Relaxed structures: P42/mnm MoO2(100) on Fm-3m Rh(110)

4 cells of MoO2(100) on 5 of Rh(110), with [001] along [1-10]; the film is strained by −0.8% and −3.4% in the plane and +2.5% along its normal. The learned potential PET-MAD placed the film on the substrate, for up to three pairs of terminations. DFT then relaxed up to 6 Å on each side of the interface, with the rest of the substrate held and the rest of the film rigid, and the same atoms of each slab alone.

The interface (20 Mo, 40 O and 45 Rh atoms), relaxed in r2SCAN+rVV10:
105
Lattice="2.6831 0 0 0 18.9725 0 0 0 38.4" pbc="T T F"
Rh 0.005 3.792 7.156
Rh 0.005 7.587 7.156
Rh 0.005 11.381 7.156
Rh 0.005 15.176 7.156
Rh 0.005 18.97 7.156
Rh 1.343 1.897 8.359
Rh 1.343 5.692 8.359
Rh 1.343 9.486 8.359
Rh 1.343 13.281 8.359
Rh 1.343 17.075 8.359
Rh 0.002 0.001 9.719
Rh 0.002 3.796 9.719
Rh 0.002 7.59 9.719
Rh 0.002 11.385 9.719
Rh 0.002 15.179 9.719
Rh 1.342 1.897 11.089
Rh 1.342 5.692 11.089
Rh 1.342 9.486 11.089
Rh 1.342 13.281 11.089
Rh 1.342 17.075 11.089
Rh 0 0 12.385
Rh 0 3.795 12.385
Rh 0 7.589 12.385
Rh 0 11.384 12.385
Rh 0 15.178 12.385
Rh 1.342 1.897 13.707
Rh 1.342 5.694 13.725
Rh 1.342 9.495 13.714
Rh 1.342 13.298 13.77
Rh 1.342 17.032 13.755
Rh 0.001 18.928 15.043
Rh 0.001 3.812 15.07
Rh 0.001 7.571 15.056
Rh 0.001 11.403 15.095
Rh 0.001 15.132 15.188
Rh 1.343 1.894 16.313
Rh 1.343 9.493 16.308
Rh 1.342 5.716 16.428
Rh 1.342 17.088 16.495
Rh 1.343 13.206 16.593
Rh 0.001 0.154 17.612
Rh 0.001 3.689 17.658
Rh 0.001 7.621 17.698
Rh 0.001 11.217 17.866
Rh 0.001 15.283 17.887
O 0.002 9.129 19.079
O 0.002 4.534 19.425
O 0.002 13.908 19.375
O 0.002 18.338 19.39
Mo 1.344 16.92 19.628
Mo 1.344 12.509 19.721
Mo 1.344 3.127 19.91
Mo 1.343 7.856 19.925
O 0.002 1.924 20.846
O 0.002 6.714 20.945
O 0.002 11.471 20.853
O 0.002 16.125 20.873
O 1.344 9.068 21.425
O 1.344 4.211 21.556
O 1.344 13.691 21.565
O 1.344 18.447 21.558
Mo 0.002 0.628 22.367
Mo 0.002 5.42 22.42
Mo 0.002 10.213 22.389
Mo 0.002 14.856 22.413
O 1.344 1.781 23.44
O 1.344 6.526 23.477
O 1.344 11.308 23.452
O 1.344 16.02 23.468
O 0.002 4.182 23.923
O 0.002 8.926 23.86
O 0.002 13.695 23.943
O 0.002 18.431 23.933
Mo 1.344 3.067 24.912
Mo 1.344 7.81 24.912
Mo 1.344 12.553 24.912
Mo 1.344 17.296 24.912
O 0.002 2.012 26.008
O 0.002 6.755 26.008
O 0.002 11.499 26.008
O 0.002 16.242 26.008
O 1.342 4.374 26.38
O 1.342 9.117 26.38
O 1.342 13.86 26.38
O 1.342 18.603 26.38
Mo 2.683 0.716 27.4
Mo 2.683 5.459 27.4
Mo 2.683 10.202 27.4
Mo 2.683 14.945 27.4
O 1.342 1.781 28.548
O 1.342 6.524 28.548
O 1.342 11.267 28.548
O 1.342 16.01 28.548
O 2.682 4.223 29.017
O 2.682 8.966 29.017
O 2.682 13.709 29.017
O 2.682 18.452 29.017
Mo 1.341 3.062 29.888
Mo 1.341 7.805 29.888
Mo 1.341 12.548 29.888
Mo 1.341 17.291 29.888
O 2.681 2.87 31.232
O 2.681 7.613 31.232
O 2.681 12.357 31.232
O 2.681 17.1 31.232

The strained slab of P42/mnm MoO2(100) alone (20 Mo and 40 O atoms), relaxed in r2SCAN+rVV10:
60
Lattice="2.6831 0 0 0 18.9725 0 0 0 25.92" pbc="T T F"
O 0.005 3.414 6.732
O 0.005 8.157 6.732
O 0.005 12.9 6.732
O 0.005 17.644 6.732
Mo 1.347 2.971 8.038
Mo 1.347 7.714 8.038
Mo 1.347 12.457 8.038
Mo 1.347 17.2 8.038
O 0.005 1.657 8.675
O 0.005 6.401 8.675
O 0.005 11.144 8.675
O 0.005 15.887 8.675
O 1.347 4.158 9.415
O 1.347 8.901 9.415
O 1.347 13.644 9.415
O 1.347 18.387 9.415
Mo 0.005 0.633 10.46
Mo 0.005 5.376 10.46
Mo 0.005 10.119 10.46
Mo 0.005 14.862 10.46
O 1.347 1.771 11.436
O 1.347 6.514 11.436
O 1.347 11.258 11.436
O 1.347 16 11.436
O 0.005 4.146 11.904
O 0.005 8.889 11.904
O 0.005 13.633 11.904
O 0.005 18.376 11.904
Mo 1.347 3.026 12.95
Mo 1.347 7.77 12.95
Mo 1.347 12.513 12.95
Mo 1.347 17.256 12.95
O 0.005 1.972 14.046
O 0.005 6.715 14.046
O 0.005 11.458 14.046
O 0.005 16.201 14.046
O 1.345 4.333 14.418
O 1.345 9.076 14.418
O 1.345 13.819 14.418
O 1.345 18.562 14.418
Mo 0.003 0.675 15.438
Mo 0.003 5.418 15.438
Mo 0.003 10.162 15.438
Mo 0.003 14.905 15.438
O 1.345 1.74 16.585
O 1.345 6.483 16.585
O 1.345 11.226 16.585
O 1.345 15.97 16.585
O 0.002 4.182 17.054
O 0.002 8.925 17.054
O 0.002 13.668 17.054
O 0.002 18.412 17.054
Mo 1.344 3.021 17.926
Mo 1.344 7.764 17.926
Mo 1.344 12.507 17.926
Mo 1.344 17.25 17.926
O 0.001 2.83 19.269
O 0.001 7.573 19.269
O 0.001 12.316 19.269
O 0.001 17.059 19.269
